Relaxed structures from a DFT study of these cases:
- a 2-atom Mo cluster on bare TiN(100)
- a single Mo adatom on bare TiN(100)
- a 3-atom Mo cluster on bare TiN(100)
- a 4-atom Mo cluster on bare TiN(100)
- a 5-atom Mo cluster on bare TiN(100)
- a 6-atom Mo cluster on bare TiN(100)

They can include metastable forms and reference structures, such as a clean host or a free molecule. Learned potentials proposed many of the starting structures, and made any amorphous part.

A slab (Mo6N52Ti52, net moment 0.1 μB), relaxed in r2SCAN+rVV10 with the first 52 atoms held:
110
Lattice="10.77 0 0 0 10.77 0 0 0 24.9" pbc="T T F"
N 0 0 2
Ti 2.071 0.414 2
N 4.142 0.828 2
Ti 6.214 1.243 2
N 8.285 1.657 2
Ti 10.356 2.071 2
N 1.657 2.485 2
Ti 3.728 2.9 2
N 5.799 3.314 2
Ti 7.87 3.728 2
N 9.942 4.142 2
Ti 1.243 4.556 2
N 3.314 4.971 2
Ti 5.385 5.385 2
N 7.456 5.799 2
Ti 9.527 6.214 2
N 0.828 6.628 2
Ti 2.9 7.042 2
N 4.971 7.456 2
Ti 7.042 7.87 2
N 9.113 8.285 2
Ti 0.414 8.699 2
N 2.485 9.113 2
Ti 4.556 9.527 2
N 6.628 9.942 2
Ti 8.699 10.356 2
Ti 0 0 4.112
N 2.071 0.414 4.112
Ti 4.142 0.828 4.112
N 6.214 1.243 4.112
Ti 8.285 1.657 4.112
N 10.356 2.071 4.112
Ti 1.657 2.485 4.112
N 3.728 2.9 4.112
Ti 5.799 3.314 4.112
N 7.87 3.728 4.112
Ti 9.942 4.142 4.112
N 1.243 4.556 4.112
Ti 3.314 4.971 4.112
N 5.385 5.385 4.112
Ti 7.456 5.799 4.112
N 9.527 6.214 4.112
Ti 0.828 6.628 4.112
N 2.9 7.042 4.112
Ti 4.971 7.456 4.112
N 7.042 7.87 4.112
Ti 9.113 8.285 4.112
N 0.414 8.699 4.112
Ti 2.485 9.113 4.112
N 4.556 9.527 4.112
Ti 6.628 9.942 4.112
N 8.699 10.356 4.112
Ti 2.071 0.409 6.213
Ti 10.349 2.064 6.214
N 1.653 2.487 6.233
Ti 3.734 2.901 6.213
Ti 7.866 3.724 6.216
N 9.943 4.142 6.233
Ti 1.242 4.56 6.208
N 3.313 4.972 6.233
Ti 5.391 5.392 6.222
Ti 9.522 6.215 6.213
N 0.833 6.627 6.233
Ti 2.909 7.051 6.218
Ti 0.415 8.703 6.213
N 6.627 9.941 6.216
N 0.001 0.001 6.257
N 4.136 0.834 6.253
Ti 6.214 1.247 6.289
N 8.284 1.657 6.262
N 5.798 3.318 6.261
N 7.46 5.794 6.264
N 4.97 7.452 6.265
Ti 7.037 7.861 6.273
N 9.12 8.281 6.254
N 2.483 9.113 6.259
Ti 4.552 9.518 6.271
Ti 8.701 10.358 6.288
Ti 1.632 2.51 8.229
Ti 9.961 4.161 8.231
Ti 3.295 4.95 8.233
Ti 0.857 6.608 8.231
Ti 0.051 0.023 8.291
Ti 4.032 0.914 8.308
N 6.21 1.266 8.326
Ti 8.333 1.73 8.34
Ti 5.784 3.37 8.297
Ti 7.489 5.76 8.309
Ti 4.91 7.362 8.349
N 7.045 7.842 8.299
Ti 9.231 8.215 8.309
Ti 2.44 9.108 8.304
N 4.529 9.519 8.298
Ti 6.61 9.915 8.312
N 8.722 10.361 8.325
N 2.048 0.441 8.374
N 10.364 2.092 8.381
N 3.705 2.919 8.378
N 7.887 3.742 8.393
N 1.243 4.558 8.378
N 5.376 5.371 8.389
N 9.564 6.197 8.364
N 2.89 7.025 8.377
N 0.435 8.689 8.387
Mo 6.247 0.865 10.322
Mo 7.101 8.16 10.31
Mo 4.8 9.69 10.31
Mo 8.335 10.245 10.324
Mo 5.456 8.183 12.125
Mo 6.647 9.974 12.431

A slab (Mo6N52Ti52, net moment 1.3 μB), relaxed in RPBE with the first 52 atoms held:
110
Lattice="10.77 0 0 0 10.77 0 0 0 24.9" pbc="T T F"
N 0 0 2
Ti 2.071 0.414 2
N 4.142 0.828 2
Ti 6.214 1.243 2
N 8.285 1.657 2
Ti 10.356 2.071 2
N 1.657 2.485 2
Ti 3.728 2.9 2
N 5.799 3.314 2
Ti 7.87 3.728 2
N 9.942 4.142 2
Ti 1.243 4.556 2
N 3.314 4.971 2
Ti 5.385 5.385 2
N 7.456 5.799 2
Ti 9.527 6.214 2
N 0.828 6.628 2
Ti 2.9 7.042 2
N 4.971 7.456 2
Ti 7.042 7.87 2
N 9.113 8.285 2
Ti 0.414 8.699 2
N 2.485 9.113 2
Ti 4.556 9.527 2
N 6.628 9.942 2
Ti 8.699 10.356 2
Ti 0 0 4.112
N 2.071 0.414 4.112
Ti 4.142 0.828 4.112
N 6.214 1.243 4.112
Ti 8.285 1.657 4.112
N 10.356 2.071 4.112
Ti 1.657 2.485 4.112
N 3.728 2.9 4.112
Ti 5.799 3.314 4.112
N 7.87 3.728 4.112
Ti 9.942 4.142 4.112
N 1.243 4.556 4.112
Ti 3.314 4.971 4.112
N 5.385 5.385 4.112
Ti 7.456 5.799 4.112
N 9.527 6.214 4.112
Ti 0.828 6.628 4.112
N 2.9 7.042 4.112
Ti 4.971 7.456 4.112
N 7.042 7.87 4.112
Ti 9.113 8.285 4.112
N 0.414 8.699 4.112
Ti 2.485 9.113 4.112
N 4.556 9.527 4.112
Ti 6.628 9.942 4.112
N 8.699 10.356 4.112
N 8.281 1.664 6.248
N 0.004 10.763 6.248
Ti 2.078 0.414 6.295
N 4.142 0.829 6.278
Ti 6.207 1.243 6.295
Ti 10.361 2.079 6.265
N 1.663 2.495 6.28
Ti 3.735 2.899 6.254
N 5.804 3.314 6.308
Ti 7.877 3.731 6.327
N 9.942 4.147 6.303
Ti 1.231 4.569 6.261
N 3.314 4.978 6.267
Ti 5.394 5.378 6.252
N 7.459 5.793 6.292
Ti 9.527 6.213 6.28
N 0.826 6.634 6.292
Ti 2.891 7.049 6.252
N 4.971 7.449 6.267
Ti 7.053 7.858 6.262
N 9.113 8.28 6.303
Ti 0.407 8.696 6.327
N 2.48 9.113 6.308
Ti 4.55 9.528 6.254
N 6.622 9.932 6.28
Ti 8.694 10.348 6.265
Ti 0.008 0.004 8.342
Ti 4.142 0.829 8.332
Ti 8.277 1.653 8.343
Ti 1.717 2.59 8.349
Ti 3.312 4.999 8.294
Ti 7.448 5.828 8.335
Ti 0.837 6.599 8.334
Ti 4.972 7.428 8.294
Ti 6.568 9.837 8.349
N 2.095 0.424 8.397
N 6.19 1.232 8.397
N 10.383 2.082 8.357
Ti 5.731 3.38 8.387
Ti 9.976 4.213 8.387
Ti 9.078 8.214 8.387
Ti 2.554 9.047 8.387
N 8.672 10.345 8.356
N 3.729 2.931 8.46
N 1.26 4.582 8.48
N 5.375 5.392 8.472
N 9.528 6.214 8.524
N 2.909 7.035 8.472
N 7.025 7.844 8.48
N 4.555 9.496 8.46
N 7.865 3.72 8.581
N 0.419 8.707 8.579
Mo 1.848 0.439 10.411
Mo 6.436 1.218 10.411
Mo 10.352 1.697 10.364
Mo 8.703 10.729 10.363
Mo 7.973 2.941 10.557
Mo 0.31 9.484 10.556

A slab (Mo6N52Ti52), relaxed in PBEsol with the first 52 atoms held:
110
Lattice="10.77 0 0 0 10.77 0 0 0 24.9" pbc="T T F"
N 0 0 2
Ti 2.071 0.414 2
N 4.142 0.828 2
Ti 6.214 1.243 2
N 8.285 1.657 2
Ti 10.356 2.071 2
N 1.657 2.485 2
Ti 3.728 2.9 2
N 5.799 3.314 2
Ti 7.87 3.728 2
N 9.942 4.142 2
Ti 1.243 4.556 2
N 3.314 4.971 2
Ti 5.385 5.385 2
N 7.456 5.799 2
Ti 9.527 6.214 2
N 0.828 6.628 2
Ti 2.9 7.042 2
N 4.971 7.456 2
Ti 7.042 7.87 2
N 9.113 8.285 2
Ti 0.414 8.699 2
N 2.485 9.113 2
Ti 4.556 9.527 2
N 6.628 9.942 2
Ti 8.699 10.356 2
Ti 0 0 4.112
N 2.071 0.414 4.112
Ti 4.142 0.828 4.112
N 6.214 1.243 4.112
Ti 8.285 1.657 4.112
N 10.356 2.071 4.112
Ti 1.657 2.485 4.112
N 3.728 2.9 4.112
Ti 5.799 3.314 4.112
N 7.87 3.728 4.112
Ti 9.942 4.142 4.112
N 1.243 4.556 4.112
Ti 3.314 4.971 4.112
N 5.385 5.385 4.112
Ti 7.456 5.799 4.112
N 9.527 6.214 4.112
Ti 0.828 6.628 4.112
N 2.9 7.042 4.112
Ti 4.971 7.456 4.112
N 7.042 7.87 4.112
Ti 9.113 8.285 4.112
N 0.414 8.699 4.112
Ti 2.485 9.113 4.112
N 4.556 9.527 4.112
Ti 6.628 9.942 4.112
N 8.699 10.356 4.112
Ti 2.079 0.415 6.228
N 4.142 0.828 6.225
Ti 6.205 1.242 6.229
N 8.281 1.664 6.176
Ti 10.363 2.084 6.198
N 1.665 2.499 6.221
Ti 3.736 2.897 6.194
N 5.804 3.315 6.249
N 9.944 4.151 6.242
Ti 1.233 4.57 6.195
N 3.315 4.979 6.213
Ti 5.395 5.376 6.193
N 7.458 5.794 6.236
Ti 9.527 6.213 6.215
N 0.827 6.633 6.236
Ti 2.89 7.051 6.193
N 4.97 7.448 6.213
Ti 7.052 7.857 6.195
N 9.111 8.277 6.242
N 2.481 9.112 6.249
Ti 4.549 9.53 6.194
N 6.619 9.928 6.221
Ti 8.692 10.343 6.197
N 0.004 10.763 6.176
Ti 7.878 3.732 6.264
Ti 0.407 8.695 6.264
Ti 0 0.011 8.208
Ti 4.142 0.828 8.23
Ti 8.284 1.646 8.209
N 10.386 2.082 8.241
Ti 1.72 2.592 8.243
Ti 3.314 4.999 8.196
Ti 7.448 5.828 8.234
Ti 0.837 6.598 8.234
Ti 4.97 7.428 8.196
Ti 6.565 9.834 8.243
N 8.669 10.345 8.241
N 2.091 0.427 8.282
N 6.194 1.23 8.283
Ti 5.729 3.376 8.28
Ti 9.981 4.215 8.275
Ti 9.073 8.212 8.275
Ti 2.555 9.051 8.28
N 3.73 2.932 8.353
N 7.872 3.707 8.445
N 1.26 4.586 8.359
N 5.376 5.391 8.355
N 9.528 6.214 8.401
N 2.908 7.036 8.356
N 7.024 7.841 8.359
N 0.413 8.72 8.445
N 4.554 9.495 8.353
Mo 1.808 0.439 10.245
Mo 6.477 1.218 10.246
Mo 10.347 1.692 10.202
Mo 8.709 10.734 10.202
Mo 8 2.939 10.369
Mo 0.285 9.487 10.369

A slab (Mo6N52Ti52), relaxed in RPBE with the first 52 atoms held:
110
Lattice="10.77 0 0 0 10.77 0 0 0 24.9" pbc="T T F"
N 0 0 2
Ti 2.071 0.414 2
N 4.142 0.828 2
Ti 6.214 1.243 2
N 8.285 1.657 2
Ti 10.356 2.071 2
N 1.657 2.485 2
Ti 3.728 2.9 2
N 5.799 3.314 2
Ti 7.87 3.728 2
N 9.942 4.142 2
Ti 1.243 4.556 2
N 3.314 4.971 2
Ti 5.385 5.385 2
N 7.456 5.799 2
Ti 9.527 6.214 2
N 0.828 6.628 2
Ti 2.9 7.042 2
N 4.971 7.456 2
Ti 7.042 7.87 2
N 9.113 8.285 2
Ti 0.414 8.699 2
N 2.485 9.113 2
Ti 4.556 9.527 2
N 6.628 9.942 2
Ti 8.699 10.356 2
Ti 0 0 4.112
N 2.071 0.414 4.112
Ti 4.142 0.828 4.112
N 6.214 1.243 4.112
Ti 8.285 1.657 4.112
N 10.356 2.071 4.112
Ti 1.657 2.485 4.112
N 3.728 2.9 4.112
Ti 5.799 3.314 4.112
N 7.87 3.728 4.112
Ti 9.942 4.142 4.112
N 1.243 4.556 4.112
Ti 3.314 4.971 4.112
N 5.385 5.385 4.112
Ti 7.456 5.799 4.112
N 9.527 6.214 4.112
Ti 0.828 6.628 4.112
N 2.9 7.042 4.112
Ti 4.971 7.456 4.112
N 7.042 7.87 4.112
Ti 9.113 8.285 4.112
N 0.414 8.699 4.112
Ti 2.485 9.113 4.112
N 4.556 9.527 4.112
Ti 6.628 9.942 4.112
N 8.699 10.356 4.112
Ti 1.242 4.559 6.249
N 0.001 0.001 6.291
Ti 2.072 0.411 6.256
N 4.139 0.833 6.296
Ti 6.215 1.247 6.346
N 8.283 1.655 6.305
Ti 10.349 2.066 6.258
N 1.653 2.487 6.267
Ti 3.732 2.901 6.256
N 5.798 3.319 6.296
Ti 7.868 3.723 6.26
N 9.943 4.143 6.269
N 3.313 4.971 6.267
Ti 5.389 5.392 6.266
N 7.459 5.794 6.304
Ti 9.522 6.214 6.257
N 0.832 6.627 6.268
Ti 2.909 7.049 6.262
N 4.971 7.454 6.307
Ti 7.036 7.862 6.329
N 9.117 8.281 6.297
Ti 0.415 8.7 6.255
N 2.483 9.113 6.298
Ti 4.553 9.518 6.326
N 6.627 9.941 6.268
Ti 8.701 10.359 6.344
Ti 0.056 0.023 8.337
Ti 1.636 2.51 8.291
Ti 5.782 3.375 8.345
Ti 9.961 4.158 8.296
Ti 3.294 4.953 8.295
Ti 0.854 6.608 8.294
Ti 4.034 0.912 8.379
N 6.209 1.269 8.422
Ti 8.334 1.729 8.412
Ti 7.488 5.755 8.369
Ti 4.909 7.363 8.421
N 7.048 7.843 8.393
Ti 9.227 8.213 8.379
Ti 2.436 9.106 8.363
N 4.53 9.523 8.393
Ti 6.613 9.918 8.394
N 8.725 10.361 8.422
N 2.05 0.439 8.466
N 10.368 2.089 8.477
N 3.707 2.921 8.475
N 7.883 3.741 8.491
N 1.242 4.558 8.462
N 5.375 5.372 8.48
N 9.561 6.194 8.457
N 2.886 7.025 8.468
N 0.433 8.69 8.486
Mo 6.247 0.864 10.444
Mo 7.092 8.152 10.432
Mo 4.795 9.68 10.432
Mo 8.336 10.244 10.446
Mo 5.438 8.155 12.289
Mo 6.638 9.96 12.595

A slab (Mo6N52Ti52), relaxed in PBEsol with the first 52 atoms held:
110
Lattice="10.77 0 0 0 10.77 0 0 0 24.9" pbc="T T F"
N 0 0 2
Ti 2.071 0.414 2
N 4.142 0.828 2
Ti 6.214 1.243 2
N 8.285 1.657 2
Ti 10.356 2.071 2
N 1.657 2.485 2
Ti 3.728 2.9 2
N 5.799 3.314 2
Ti 7.87 3.728 2
N 9.942 4.142 2
Ti 1.243 4.556 2
N 3.314 4.971 2
Ti 5.385 5.385 2
N 7.456 5.799 2
Ti 9.527 6.214 2
N 0.828 6.628 2
Ti 2.9 7.042 2
N 4.971 7.456 2
Ti 7.042 7.87 2
N 9.113 8.285 2
Ti 0.414 8.699 2
N 2.485 9.113 2
Ti 4.556 9.527 2
N 6.628 9.942 2
Ti 8.699 10.356 2
Ti 0 0 4.112
N 2.071 0.414 4.112
Ti 4.142 0.828 4.112
N 6.214 1.243 4.112
Ti 8.285 1.657 4.112
N 10.356 2.071 4.112
Ti 1.657 2.485 4.112
N 3.728 2.9 4.112
Ti 5.799 3.314 4.112
N 7.87 3.728 4.112
Ti 9.942 4.142 4.112
N 1.243 4.556 4.112
Ti 3.314 4.971 4.112
N 5.385 5.385 4.112
Ti 7.456 5.799 4.112
N 9.527 6.214 4.112
Ti 0.828 6.628 4.112
N 2.9 7.042 4.112
Ti 4.971 7.456 4.112
N 7.042 7.87 4.112
Ti 9.113 8.285 4.112
N 0.414 8.699 4.112
Ti 2.485 9.113 4.112
N 4.556 9.527 4.112
Ti 6.628 9.942 4.112
N 8.699 10.356 4.112
N 0.004 0.001 6.232
Ti 2.072 0.41 6.194
N 4.137 0.835 6.234
N 8.284 1.657 6.242
Ti 10.349 2.064 6.195
N 1.653 2.488 6.212
Ti 3.733 2.901 6.193
N 5.798 3.321 6.236
Ti 7.867 3.723 6.196
N 9.943 4.142 6.213
Ti 1.242 4.559 6.187
N 3.312 4.972 6.212
Ti 5.39 5.393 6.201
N 7.459 5.792 6.242
Ti 9.521 6.214 6.195
N 0.832 6.627 6.213
Ti 2.909 7.051 6.199
N 4.97 7.452 6.245
N 9.119 8.28 6.234
Ti 0.415 8.701 6.192
N 2.481 9.113 6.237
N 6.627 9.941 6.197
Ti 6.214 1.249 6.27
Ti 7.036 7.86 6.253
Ti 4.552 9.517 6.252
Ti 8.703 10.359 6.269
Ti 0.056 0.023 8.232
Ti 1.635 2.509 8.192
Ti 5.782 3.376 8.238
Ti 9.96 4.159 8.195
Ti 3.295 4.953 8.195
Ti 0.854 6.609 8.194
N 2.049 0.44 8.349
Ti 4.031 0.914 8.265
N 6.209 1.267 8.31
Ti 8.335 1.731 8.293
N 1.243 4.558 8.343
Ti 7.488 5.755 8.257
N 9.563 6.195 8.342
Ti 4.908 7.361 8.305
N 7.047 7.843 8.278
Ti 9.231 8.213 8.265
Ti 2.437 9.106 8.252
N 4.53 9.522 8.277
Ti 6.612 9.916 8.26
N 8.723 10.361 8.31
N 10.367 2.09 8.357
N 3.705 2.921 8.355
N 7.884 3.741 8.367
N 5.375 5.371 8.36
N 2.886 7.024 8.351
N 0.434 8.69 8.364
Mo 6.255 0.854 10.278
Mo 7.099 8.17 10.262
Mo 4.81 9.695 10.262
Mo 8.323 10.247 10.28
Mo 5.449 8.173 12.064
Mo 6.639 9.96 12.375
